Relaxed structures: Fr2AsOF5

Films of Fr2AsOF5 with (100) faces were cut to different thicknesses. Each has the bulk's composition, and bare surfaces. Indices refer to the conventional cell of the ordered crystal (I4mm). On the cubic axes of the simpler crystal in which O and F aren't told apart, (100) is of the type {110}. The in-plane lattice was held at the bulk's, and all atoms relaxed.

Fr2AsOF5 (I4mm), relaxed in PBEsol:
{"group": "I4mm", "cell": {"a": 6.347, "c": 9.603}, "sites": [["As", "2a", 0, 0, 0.2358], ["F", "2a", 0, 0, 0.4266], ["F", "8c", 0.2013, 0.2013, 0.258], ["Fr", "4b", 0, 0.5, 0.4998], ["O", "2a", 0, 0, 0.0621]]}

The (100) surface of Fr2AsOF5 (I4mm), 6.4 Å film, relaxed in HSE06:
18
Lattice="6.4557 0 0 0 9.7996 0 0 0 18.7361" pbc="T T F"
F 1.947 7.417 6.745
F 4.509 7.417 6.745
Fr 0 5.03 7.681
Fr 0 9.657 7.823
O 3.228 5.565 8.025
As 3.228 7.22 7.97
F 3.228 9.025 7.986
F 1.963 7.438 9.261
F 4.492 7.438 9.261
F 1.265 2.538 9.475
F 5.191 2.538 9.475
O 0 0.666 10.711
As 0 2.32 10.766
F 0 4.125 10.75
Fr 3.228 4.757 10.913
Fr 3.228 0.13 11.055
F 1.281 2.518 11.992
F 5.175 2.518 11.992

The (100) surface of Fr2AsOF5 (I4mm), 6.4 Å film, relaxed in PBEsol:
18
Lattice="6.3465 0 0 0 9.6033 0 0 0 18.7361" pbc="T T F"
F 1.877 7.272 6.713
F 4.469 7.272 6.713
Fr 0 4.92 7.733
As 3.173 7.07 7.948
Fr 0 9.469 7.852
O 3.173 5.402 8.005
F 3.173 8.896 7.97
F 1.893 7.29 9.259
F 4.454 7.29 9.259
F 1.281 2.488 9.477
F 5.066 2.488 9.477
O 0 0.6 10.731
As 0 2.268 10.788
F 0 4.095 10.766
Fr 3.173 4.667 10.884
Fr 3.173 0.118 11.004
F 1.296 2.47 12.023
F 5.05 2.47 12.023

The (100) surface of Fr2AsOF5 (I4mm), 6.4 Å film, relaxed in r2SCAN:
18
Lattice="6.3899 0 0 0 9.6332 0 0 0 18.7361" pbc="T T F"
F 1.91 7.296 6.704
F 4.48 7.296 6.704
Fr 0 4.926 7.717
Fr 0 9.513 7.824
As 3.195 7.092 7.931
O 3.195 5.435 7.986
F 3.195 8.906 7.958
F 1.922 7.309 9.232
F 4.468 7.309 9.232
F 1.273 2.492 9.504
F 5.117 2.492 9.504
O 0 0.618 10.75
As 0 2.275 10.805
F 0 4.089 10.778
Fr 3.195 4.696 10.912
Fr 3.195 0.11 11.019
F 1.285 2.48 12.032
F 5.105 2.48 12.032

The (100) surface of Fr2AsOF5 (I4mm), 9.5 Å film, relaxed in HSE06:
27
Lattice="6.4557 0 0 0 9.7996 0 0 0 21.9144" pbc="T T F"
F 1.94 7.424 6.594
F 4.515 7.424 6.594
Fr 0 5.045 7.743
As 3.228 7.216 7.808
F 3.228 9.024 7.838
O 3.228 5.565 7.875
Fr 0 9.632 7.893
F 1.955 7.436 9.099
F 4.501 7.436 9.099
F 1.255 2.524 9.683
F 5.201 2.524 9.683
O 0 0.663 10.957
As 0 2.323 10.957
F 0 4.126 10.957
Fr 3.228 4.915 10.957
Fr 3.228 9.795 10.957
F 1.255 2.524 12.231
F 5.201 2.524 12.231
F 1.955 7.436 12.815
F 4.501 7.436 12.815
O 3.228 5.565 14.039
Fr 0 9.632 14.021
As 3.228 7.216 14.107
F 3.228 9.024 14.077
Fr 0 5.045 14.172
F 1.94 7.424 15.321
F 4.515 7.424 15.321

The (100) surface of Fr2AsOF5 (I4mm), 12.7 Å film, relaxed in HSE06:
36
Lattice="6.4557 0 0 0 9.7996 0 0 0 25.0926" pbc="T T F"
F 1.946 7.408 6.626
F 4.51 7.408 6.626
Fr 0 5.039 7.681
As 3.228 7.211 7.846
Fr 0 9.625 7.844
O 3.228 5.559 7.923
F 3.228 9.018 7.862
F 1.958 7.439 9.136
F 4.498 7.439 9.136
F 1.258 2.531 9.564
F 5.197 2.531 9.564
O 0 0.668 10.835
As 0 2.324 10.829
F 0 4.135 10.831
Fr 3.228 4.919 10.974
Fr 3.228 9.796 11.003
F 1.264 2.533 12.092
F 5.192 2.533 12.092
F 1.964 7.433 13.001
F 4.492 7.433 13.001
Fr 0 0.019 14.118
Fr 0 4.896 14.089
O 3.228 5.567 14.257
As 3.228 7.224 14.264
F 3.228 9.035 14.261
F 1.97 7.43 15.529
F 4.486 7.43 15.529
F 1.27 2.539 15.956
F 5.185 2.539 15.956
O 0 0.659 17.17
As 0 2.311 17.246
F 0 4.118 17.23
Fr 3.228 4.725 17.249
Fr 3.228 0.139 17.412
F 1.282 2.508 18.467
F 5.174 2.508 18.467
